Relaxed structures: I4/mmm Ca4Bi2O(001) on P42/mnm SnO2(110)

2 cells of Ca4Bi2O(001) on 2 of SnO2(110), with [110] along [001]; the film is strained by +0.6% and −4.0% in the plane and +1.1% along its normal. The learned potential PET-MAD placed the film on the substrate, for up to three pairs of terminations. DFT then relaxed up to 6 Å on each side of the interface, with the rest of the substrate held and the rest of the film rigid, and the same atoms of each slab alone.

The interface (12 Bi, 24 Ca, 54 O and 24 Sn atoms), relaxed in r2SCAN+rVV10:
114
Lattice="6.4097 0 0 0 6.7203 0 0 0 57.6" pbc="T T F"
O 3.204 0 6.854
O 6.409 0 6.854
O 1.602 2.111 8.027
O 4.807 2.111 8.027
O 1.602 4.6 8.025
O 4.806 4.6 8.025
Sn 1.602 6.716 8.02
Sn 4.807 6.716 8.02
Sn 3.204 3.356 8.29
Sn 6.409 3.356 8.29
O 0.001 6.716 9.467
O 3.206 6.716 9.467
O -0.001 3.359 10.283
O 3.204 3.359 10.283
Sn 0 6.718 11.514
Sn 3.205 6.718 11.514
O 1.603 1.313 11.561
O 4.807 1.313 11.561
Sn 1.602 3.358 11.603
Sn 4.807 3.358 11.603
O 1.602 5.403 11.562
O 4.807 5.403 11.562
O 0 3.36 12.86
O 3.205 3.36 12.86
O 0 0 13.608
O 3.205 0 13.608
Sn 1.602 0 14.914
Sn 4.807 0 14.914
O 1.602 2.054 14.914
O 4.807 2.054 14.914
Sn 0 3.36 14.914
Sn 3.205 3.36 14.914
O 1.602 4.666 14.914
O 4.807 4.666 14.914
O 0 0 16.22
O 3.205 0 16.22
O 0 3.36 16.968
O 3.205 3.36 16.968
Sn 0 0 18.274
Sn 3.205 0 18.274
O 1.602 1.306 18.274
O 4.807 1.306 18.274
Sn 1.602 3.36 18.274
Sn 4.807 3.36 18.274
O 1.602 5.414 18.274
O 4.807 5.414 18.274
O 0 3.36 19.58
O 3.205 3.36 19.58
O 0 0 20.328
O 3.205 0 20.328
Sn 1.602 0.002 21.6
Sn 4.807 0.001 21.599
Sn 0 3.357 21.645
Sn 3.204 3.366 21.645
O 1.606 2.05 21.655
O 4.803 2.05 21.656
O 1.598 4.673 21.656
O 4.811 4.673 21.655
O 0 0.004 22.936
O 3.205 0.001 22.935
O -0.001 3.329 23.713
O 3.204 3.396 23.712
Sn 0 0.023 24.942
Sn 3.204 6.706 24.939
Sn 1.602 3.362 25.067
Sn 4.807 3.366 25.067
O 1.604 1.284 25.164
O 4.805 1.285 25.177
O 1.602 5.443 25.175
O 4.807 5.444 25.162
O 3.204 3.213 26.332
O -0.001 3.517 26.331
Ca 3.247 1.962 28.176
Ca 0.042 4.77 28.175
Bi 0.044 1.544 29.081
Bi 3.248 5.184 29.081
Ca 1.645 0.004 31.467
Ca 4.85 0.005 31.467
Ca 1.645 3.364 31.453
Ca 4.849 3.364 31.453
O 3.247 1.705 31.785
O 0.042 5.023 31.785
Bi 0.043 1.685 33.783
Bi 3.248 5.045 33.783
Ca 3.246 1.683 34.182
Ca 0.041 5.043 34.182
Ca 0.04 1.685 37.022
Ca 3.244 5.045 37.022
Bi 3.245 1.685 37.424
Bi 0.041 5.046 37.424
Ca 1.643 0.004 39.766
Ca 4.85 0.004 39.765
O 0.041 1.686 39.767
Ca 1.645 3.364 39.765
Ca 4.848 3.365 39.766
O 3.246 5.046 39.767
Bi 3.248 1.685 42.11
Bi 0.043 5.045 42.11
Ca 0.041 1.683 42.509
Ca 3.246 5.043 42.509
Ca 3.244 1.685 45.349
Ca 0.04 5.045 45.349
Bi 0.041 1.685 45.751
Bi 3.245 5.046 45.751
Ca 1.642 0.003 48.093
Ca 4.848 0.005 48.093
Ca 1.643 3.365 48.093
Ca 4.847 3.363 48.093
O 3.245 1.685 48.167
O 0.041 5.045 48.167
Bi 0.041 1.684 50.497
Bi 3.245 5.045 50.497
Ca 3.246 1.683 50.656
Ca 0.041 5.044 50.656

The strained slab of I4/mmm Ca4Bi2O(001) alone (12 Bi, 24 Ca and 6 O atoms), relaxed in r2SCAN+rVV10:
42
Lattice="6.4097 0 0 0 6.7203 0 0 0 35.84" pbc="T T F"
Ca 3.242 1.685 7.003
Ca 0.038 5.046 7.004
Bi 0.038 1.686 7.207
Bi 3.243 5.046 7.207
O 3.242 1.686 9.509
O 0.037 5.046 9.508
Ca 1.639 0.006 9.576
Ca 4.844 0.005 9.576
Ca 1.641 3.366 9.577
Ca 4.845 3.365 9.576
Bi 0.038 1.686 11.942
Bi 3.243 5.046 11.942
Ca 3.241 1.685 12.341
Ca 0.036 5.045 12.341
Ca 0.035 1.687 15.181
Ca 3.239 5.047 15.181
Bi 3.24 1.687 15.583
Bi 0.035 5.047 15.583
Ca 1.638 0.006 17.925
Ca 4.845 0.005 17.924
O 0.036 1.688 17.926
Ca 1.64 3.365 17.924
Ca 4.843 3.366 17.925
O 3.241 5.048 17.926
Bi 3.243 1.686 20.269
Bi 0.038 5.046 20.269
Ca 0.036 1.685 20.668
Ca 3.241 5.045 20.668
Ca 3.239 1.687 23.508
Ca 0.035 5.047 23.508
Bi 0.035 1.687 23.91
Bi 3.24 5.047 23.91
Ca 1.637 0.005 26.252
Ca 4.843 0.006 26.252
O 3.24 1.687 26.326
Ca 1.638 3.366 26.252
Ca 4.842 3.365 26.252
O 0.035 5.047 26.326
Bi 0.036 1.686 28.656
Bi 3.24 5.046 28.656
Ca 3.241 1.685 28.815
Ca 0.036 5.045 28.815
